Relaxed surfaces of CaY7Si8Te24 (R3)

Miller indices refer to the conventional cell with roughly a = 14.6 Å, c = 21.6 Å. A slab's termination, or an adsorbate's site, needn't be the most stable one. Unless it was free, the lattice is the bulk crystal's, which may come from another functional.

A (0001) slab (1 Ca, 8 Si, 24 Te and 7 Y atoms, net moment 0.8 μB), relaxed in RPBE with the first 23 atoms held:
40
Lattice="14.7868 0 0 -7.3934 12.8057 0 0 0 21.3616" pbc="T T F"
Y 0.04 4.145 9.713
Y -3.621 6.403 9.719
Y 3.659 6.469 9.719
Y -3.824 10.699 9.713
Y 3.784 10.768 9.713
Y -0.038 12.74 9.719
Y 7.393 4.269 9.832
Si 3.697 2.142 10.898
Si 11.083 2.131 10.898
Si 0 8.537 10.861
Si 7.4 8.533 10.898
Te -1.16 6.398 11.631
Te 2.432 8.602 11.631
Te -1.273 10.611 11.631
Te 9.846 0.041 11.666
Te 6.14 2.101 11.662
Te 2.506 4.258 11.666
Te 9.897 4.267 11.662
Te 6.143 6.437 11.662
Te 9.828 8.506 11.666
Te 2.586 0.028 11.761
Te 13.47 2.226 11.761
Te 6.124 10.552 11.761
Te 12.222 0.026 7.658
Te 1.305 2.208 7.658
Te 8.653 10.572 7.658
Te 4.873 0.026 7.803
Te 12.328 4.207 7.803
Te 1.181 6.393 7.782
Te -2.447 8.587 7.782
Te 4.98 8.573 7.803
Te 1.266 10.632 7.782
Te 8.644 2.151 7.86
Te 4.934 4.244 7.86
Te 8.602 6.411 7.86
Si 0 8.537 8.54
Si 3.646 2.143 8.557
Si 11.108 2.086 8.557
Si 7.426 8.577 8.557
Ca 0 0 13.164

A (0001) slab with CO added as an adsorbate (1 C, 1 Ca, 1 O, 8 Si, 24 Te and 7 Y atoms, net moment 0.7 μB), relaxed in RPBE with the first 17 atoms held:
42
Lattice="14.7868 0 0 -7.3934 12.8057 0 0 0 21.3616" pbc="T T F"
Ca 0 0 6.947
Te 2.586 0.028 8.351
Te 9.846 0.041 8.446
Te 6.14 2.101 8.449
Te 13.47 2.226 8.351
Te 2.506 4.258 8.446
Te 9.897 4.267 8.449
Te 6.143 6.437 8.449
Te 9.828 8.506 8.446
Te 6.124 10.552 8.351
Te -1.16 6.398 8.481
Te 2.432 8.602 8.481
Te -1.273 10.611 8.481
Si 3.697 2.142 9.214
Si 11.083 2.131 9.214
Si 7.4 8.533 9.214
Si 0 8.537 9.251
Y 0.049 4.175 10.436
Y 7.394 4.269 10.351
Y -3.651 6.393 10.416
Y 3.683 6.447 10.416
Y -3.802 10.676 10.436
Y 3.753 10.761 10.436
Y -0.031 12.772 10.416
Si 3.64 2.136 11.557
Si 11.117 2.085 11.557
Si 0 8.538 11.573
Si 7.423 8.585 11.557
Te 4.875 0.029 12.327
Te 8.659 2.15 12.287
Te 4.927 4.232 12.287
Te 12.325 4.208 12.327
Te 8.596 6.423 12.287
Te 4.98 8.569 12.327
Te 1.197 6.409 12.352
Te -2.442 8.565 12.352
Te 1.245 10.638 12.352
Te 12.215 0.023 12.469
Te 1.307 2.217 12.471
Te 8.66 10.566 12.469
O 4.098 6.112 16.721
C 3.081 5.616 16.858

A (0001) slab with CO2H added as an adsorbate (1 C, 1 Ca, 1 H, 2 O, 8 Si, 24 Te and 7 Y atoms), relaxed in RPBE with the first 17 atoms held:
44
Lattice="14.7868 0 0 -7.3934 12.8057 0 0 0 21.3616" pbc="T T F"
Ca 0 0 6.947
Te 2.586 0.028 8.351
Te 9.846 0.041 8.446
Te 6.14 2.101 8.449
Te 13.47 2.226 8.351
Te 2.506 4.258 8.446
Te 9.897 4.267 8.449
Te 6.143 6.437 8.449
Te 9.828 8.506 8.446
Te 6.124 10.552 8.351
Te -1.16 6.398 8.481
Te 2.432 8.602 8.481
Te -1.273 10.611 8.481
Si 3.697 2.142 9.214
Si 11.083 2.131 9.214
Si 7.4 8.533 9.214
Si 0 8.537 9.251
Y 7.41 4.266 10.358
Y -3.653 6.417 10.413
Y 3.699 6.407 10.43
Y 3.689 10.66 10.374
Y -0.055 12.769 10.405
Y 0.078 4.176 10.465
Y -3.829 10.69 10.472
Si 3.64 2.176 11.559
Si 11.087 2.2 11.552
Si 0.016 8.534 11.57
Si 7.433 8.585 11.557
Te 12.628 0.156 12.004
Te 4.876 0.056 12.32
Te 8.683 2.099 12.333
Te 4.987 4.241 12.284
Te 8.606 6.421 12.276
Te -2.422 8.578 12.348
Te 4.977 8.573 12.307
Te 1.244 10.653 12.337
Te 12.323 4.258 12.367
Te 1.198 6.414 12.361
Te 1.34 2.296 12.487
Te 8.608 10.596 12.46
H 6.492 11.55 14.122
C 4.861 12.59 14.221
O 11.333 0.269 14.811
O 5.803 11.813 14.776

A (0001) slab with CO2H added as an adsorbate (1 C, 1 Ca, 1 H, 2 O, 8 Si, 24 Te and 7 Y atoms), relaxed in RPBE with the first 17 atoms held:
44
Lattice="14.7868 0 0 -7.3934 12.8057 0 0 0 21.3616" pbc="T T F"
Ca 0 0 6.947
Te 2.586 0.028 8.351
Te 9.846 0.041 8.446
Te 6.14 2.101 8.449
Te 13.47 2.226 8.351
Te 2.506 4.258 8.446
Te 9.897 4.267 8.449
Te 6.143 6.437 8.449
Te 9.828 8.506 8.446
Te 6.124 10.552 8.351
Te -1.16 6.398 8.481
Te 2.432 8.602 8.481
Te -1.273 10.611 8.481
Si 3.697 2.142 9.214
Si 11.083 2.131 9.214
Si 7.4 8.533 9.214
Si 0 8.537 9.251
Y 7.423 4.264 10.341
Y -0.006 4.259 10.381
Y -3.678 6.395 10.437
Y 3.686 6.489 10.391
Y 0.001 12.759 10.412
Y -3.819 10.647 10.461
Y 3.78 10.788 10.476
Si 11.12 2.044 11.555
Si 3.772 2.1 11.556
Si -0.018 8.55 11.569
Si 7.459 8.584 11.557
Te 8.651 2.152 12.264
Te 4.916 4.238 12.316
Te 12.333 4.19 12.298
Te 1.201 6.418 12.31
Te 8.58 6.384 12.28
Te 5.005 8.549 12.32
Te 1.314 2.024 12.386
Te -2.444 8.566 12.366
Te 1.25 10.622 12.357
Te -2.466 12.803 12.366
Te 12.243 0.022 12.453
Te 8.692 10.542 12.463
H 3.115 3.648 14.174
C 1.317 2.981 14.459
O 2.435 3.577 14.886
O 0.316 2.855 15.102

A (0001) slab with CO2H added as an adsorbate (1 C, 1 Ca, 1 H, 2 O, 8 Si, 24 Te and 7 Y atoms), relaxed in RPBE with the first 17 atoms held:
44
Lattice="14.7868 0 0 -7.3934 12.8057 0 0 0 21.3616" pbc="T T F"
Ca 0 0 6.947
Te 2.586 0.028 8.351
Te 9.846 0.041 8.446
Te 6.14 2.101 8.449
Te 13.47 2.226 8.351
Te 2.506 4.258 8.446
Te 9.897 4.267 8.449
Te 6.143 6.437 8.449
Te 9.828 8.506 8.446
Te 6.124 10.552 8.351
Te -1.16 6.398 8.481
Te 2.432 8.602 8.481
Te -1.273 10.611 8.481
Si 3.697 2.142 9.214
Si 11.083 2.131 9.214
Si 7.4 8.533 9.214
Si 0 8.537 9.251
Y 7.319 4.31 10.291
Y 0.075 4.176 10.446
Y -3.657 6.421 10.407
Y 3.66 6.462 10.41
Y -3.784 10.685 10.428
Y -0.056 12.769 10.41
Y 3.832 10.839 10.553
O 5.753 11.891 11.468
Si 3.624 2.177 11.553
Si 10.896 2.335 11.573
Si -0.009 8.494 11.56
Si 7.458 8.505 11.571
Te 4.865 0.055 12.316
Te 8.447 2.288 12.3
Te 4.922 4.266 12.263
Te 8.587 6.323 12.256
Te 5.003 8.51 12.347
Te -2.429 8.576 12.342
Te 1.227 10.594 12.323
Te 12.314 4.275 12.368
Te 1.187 6.387 12.36
Te 1.316 2.287 12.466
Te -5.845 10.232 12.642
C 5.654 12.376 12.616
Te 11.127 0.369 13.226
H 7.412 11.856 13.162
O 6.6 12.389 13.511

A (0001) slab (1 Ca, 8 Si, 24 Te and 7 Y atoms, net moment 0.7 μB), relaxed in RPBE with the first 17 atoms held:
40
Lattice="14.7868 0 0 -7.3934 12.8057 0 0 0 21.3616" pbc="T T F"
Ca 0 0 6.947
Te 2.586 0.028 8.351
Te 9.846 0.041 8.446
Te 6.14 2.101 8.449
Te 13.47 2.226 8.351
Te 2.506 4.258 8.446
Te 9.897 4.267 8.449
Te 6.143 6.437 8.449
Te 9.828 8.506 8.446
Te 6.124 10.552 8.351
Te -1.16 6.398 8.481
Te 2.432 8.602 8.481
Te -1.273 10.611 8.481
Si 3.697 2.142 9.214
Si 11.083 2.131 9.214
Si 7.4 8.533 9.214
Si 0 8.537 9.251
Y 0.048 4.176 10.435
Y 7.393 4.269 10.351
Y -3.652 6.393 10.417
Y 3.682 6.447 10.416
Y -3.802 10.676 10.436
Y 3.754 10.761 10.437
Y -0.031 12.772 10.417
Si 3.64 2.135 11.556
Si 11.117 2.085 11.557
Si 0 8.537 11.573
Si 7.423 8.586 11.557
Te 4.875 0.029 12.327
Te 8.658 2.152 12.286
Te 4.926 4.232 12.287
Te 12.324 4.208 12.327
Te 8.595 6.423 12.287
Te 4.981 8.569 12.327
Te 1.196 6.409 12.352
Te -2.442 8.565 12.352
Te 1.244 10.639 12.352
Te 12.21 0.023 12.474
Te 1.307 2.217 12.47
Te 8.661 10.566 12.471
